Relaxed structures: Fm-3m NaCl(100) on R-3m NaLuS2(0001)

5 cells of NaCl(100) on 6 of NaLuS2(0001), with [011] along [11-20]; the film is strained by +2.3% and −1.5% in the plane and +0.1% along its normal. The learned potential PET-MAD placed the film on the substrate, for up to three pairs of terminations. DFT then relaxed up to 6 Å on each side of the interface, with the rest of the substrate held and the rest of the film rigid, and the same atoms of each slab alone.

The interface (35 Cl, 18 Lu, 53 Na and 36 S atoms), relaxed in r2SCAN+rVV10:
142
Lattice="-1.9324 3.347 0 -17.3917 -10.0411 0 0 0 51.2" pbc="T T F"
Na -15.485 -6.708 6.566
Na -9.688 -3.361 6.566
Na -3.891 -0.014 6.566
S -13.524 -7.807 7.936
S -7.727 -4.46 7.936
S -1.93 -1.113 7.936
S -17.399 -7.812 7.977
S -11.602 -4.465 7.977
S -5.805 -1.118 7.977
Lu -13.514 -5.572 9.434
Lu -7.717 -2.224 9.434
Lu -1.919 1.122 9.434
Lu -15.484 -8.936 9.463
Lu -9.686 -5.589 9.463
Lu -3.889 -2.242 9.463
S -15.447 -6.685 10.931
S -11.608 -6.701 10.937
S -5.811 -3.354 10.937
S -9.65 -3.338 10.931
S -3.853 0.009 10.931
S -0.014 -0.007 10.937
Na -17.392 -7.81 12.712
Na -13.527 -7.81 12.712
Na -11.595 -4.463 12.712
Na -7.73 -4.463 12.712
Na -5.797 -1.116 12.712
Na -1.932 -1.116 12.712
S -15.459 -8.925 14.504
S -13.527 -5.578 14.504
S -9.662 -5.578 14.504
S -7.73 -2.231 14.504
S -3.865 -2.231 14.504
S -1.932 1.116 14.504
Lu -15.459 -6.694 15.982
Lu -11.594 -6.694 15.982
Lu -9.662 -3.347 15.982
Lu -5.797 -3.347 15.982
Lu -3.865 0 15.982
Lu 0 0 15.982
S -17.392 -7.81 17.46
S -13.527 -7.81 17.46
S -11.595 -4.463 17.46
S -7.73 -4.463 17.46
S -5.797 -1.116 17.46
S -1.932 -1.116 17.46
Na -15.459 -8.925 19.251
Na -13.527 -5.578 19.251
Na -9.662 -5.578 19.251
Na -7.73 -2.231 19.251
Na -3.865 -2.231 19.251
Na -1.932 1.116 19.251
S -11.594 -6.693 21.029
S -9.68 -3.357 21.02
S -5.778 -3.335 21.009
S -17.377 -10.031 21.091
S -15.472 -6.701 21.068
S -3.838 0.017 21.068
Lu -17.376 -7.799 22.547
Lu -13.486 -7.785 22.533
Lu -11.608 -4.469 22.515
Lu -7.713 -4.452 22.484
Lu -5.83 -1.134 22.517
Lu -1.928 -1.112 22.533
S -7.727 -2.229 23.929
S -13.505 -5.565 23.974
S -9.675 -5.585 23.99
S -3.875 -2.236 23.97
S -15.454 -8.921 24.056
S -1.906 1.132 24.071
Na -9.618 -3.32 25.393
Na -3.94 -0.042 25.462
Na -15.361 -6.635 25.56
Na -17.376 -10.029 25.992
Na -11.154 -6.432 27.438
Cl -17.081 -7.626 27.534
Cl -13.872 -5.771 27.823
Cl -10.304 -3.71 27.878
Cl -3.49 0.229 27.934
Cl -6.868 -1.724 27.991
Na -7.512 -4.327 28.148
Na -4.174 -2.399 28.137
Na -14.586 -8.416 28.231
Cl -11.103 -6.401 30.617
Na -17.372 -7.789 30.72
Na -13.763 -5.706 30.744
Na -10.358 -3.739 30.746
Na -3.279 0.348 30.681
Cl -14.572 -8.405 30.803
Cl -7.641 -4.402 30.792
Cl -4.136 -2.378 30.81
Na -6.809 -1.69 30.791
Cl -0.624 -0.351 30.768
Na -14.568 -8.404 33.536
Cl -17.274 -7.735 33.536
Na -11.09 -6.396 33.536
Cl -13.795 -5.727 33.536
Na -7.612 -4.388 33.536
Cl -10.317 -3.719 33.536
Na -4.133 -2.38 33.536
Cl -6.839 -1.71 33.536
Na -0.655 -0.372 33.536
Cl -3.36 0.298 33.536
Cl -14.568 -8.404 36.314
Na -17.274 -7.735 36.314
Cl -11.09 -6.396 36.314
Na -13.795 -5.727 36.314
Cl -7.612 -4.388 36.314
Na -10.317 -3.719 36.314
Cl -4.133 -2.38 36.314
Na -6.839 -1.71 36.314
Cl -0.655 -0.372 36.314
Na -3.36 0.298 36.314
Na -14.568 -8.404 39.092
Cl -17.274 -7.735 39.092
Na -11.09 -6.396 39.092
Cl -13.795 -5.727 39.092
Na -7.612 -4.388 39.092
Cl -10.317 -3.719 39.092
Na -4.133 -2.38 39.092
Cl -6.839 -1.71 39.092
Na -0.655 -0.372 39.092
Cl -3.36 0.298 39.092
Cl -14.566 -8.404 41.857
Na -17.261 -7.729 41.887
Cl -11.087 -6.396 41.857
Na -13.783 -5.721 41.887
Cl -7.609 -4.388 41.857
Na -10.304 -3.712 41.887
Cl -4.131 -2.38 41.857
Na -6.826 -1.704 41.887
Cl -0.652 -0.372 41.857
Na -3.348 0.304 41.887
Na -14.563 -8.404 44.592
Na -11.084 -6.396 44.592
Na -7.606 -4.387 44.592
Na -4.128 -2.379 44.592
Na -0.649 -0.371 44.592
Cl -17.27 -7.736 44.698
Cl -13.791 -5.728 44.698
Cl -10.313 -3.72 44.698
Cl -6.835 -1.712 44.698
Cl -3.356 0.296 44.698

The strained slab of Fm-3m NaCl(100) alone (35 Cl and 35 Na atoms), relaxed in r2SCAN+rVV10:
70
Lattice="-1.9324 3.347 0 -17.3917 -10.0411 0 0 0 30.24" pbc="T T F"
Cl -17.241 -7.703 6.742
Cl -13.762 -5.697 6.741
Cl -10.284 -3.691 6.741
Cl -6.806 -1.682 6.743
Cl -3.327 0.326 6.738
Na -14.531 -8.37 6.847
Na -4.101 -2.352 6.846
Na -0.619 -0.339 6.843
Na -11.054 -6.366 6.85
Na -7.577 -4.358 6.856
Na -17.243 -7.709 9.542
Na -13.767 -5.701 9.54
Na -10.286 -3.692 9.537
Na -6.807 -1.682 9.543
Na -3.33 0.331 9.535
Cl -14.539 -8.377 9.575
Cl -11.059 -6.37 9.575
Cl -7.583 -4.361 9.574
Cl -4.105 -2.35 9.576
Cl -0.627 -0.344 9.575
Na -14.541 -8.375 12.341
Cl -17.247 -7.706 12.341
Na -11.063 -6.367 12.341
Cl -13.768 -5.698 12.341
Na -7.584 -4.359 12.341
Cl -10.29 -3.689 12.341
Na -4.106 -2.351 12.341
Cl -6.812 -1.681 12.341
Na -0.628 -0.342 12.341
Cl -3.333 0.327 12.341
Cl -14.541 -8.375 15.118
Na -17.247 -7.706 15.118
Cl -11.063 -6.367 15.118
Na -13.768 -5.698 15.118
Cl -7.584 -4.359 15.118
Na -10.29 -3.689 15.118
Cl -4.106 -2.351 15.118
Na -6.812 -1.681 15.118
Cl -0.628 -0.342 15.118
Na -3.333 0.327 15.118
Na -14.541 -8.375 17.896
Cl -17.247 -7.706 17.896
Na -11.063 -6.367 17.896
Cl -13.768 -5.698 17.896
Na -7.584 -4.359 17.896
Cl -10.29 -3.689 17.896
Na -4.106 -2.351 17.896
Cl -6.812 -1.681 17.896
Na -0.628 -0.342 17.896
Cl -3.333 0.327 17.896
Cl -14.539 -8.375 20.662
Na -17.234 -7.7 20.691
Cl -11.06 -6.367 20.662
Na -13.755 -5.691 20.691
Cl -7.582 -4.359 20.662
Na -10.277 -3.683 20.691
Cl -4.104 -2.35 20.662
Na -6.799 -1.675 20.691
Cl -0.625 -0.342 20.662
Na -3.32 0.333 20.691
Na -14.536 -8.375 23.396
Na -11.057 -6.367 23.396
Na -7.579 -4.358 23.396
Na -4.101 -2.35 23.396
Na -0.622 -0.342 23.396
Cl -17.242 -7.707 23.502
Cl -13.764 -5.699 23.502
Cl -10.286 -3.691 23.502
Cl -6.807 -1.683 23.502
Cl -3.329 0.326 23.502
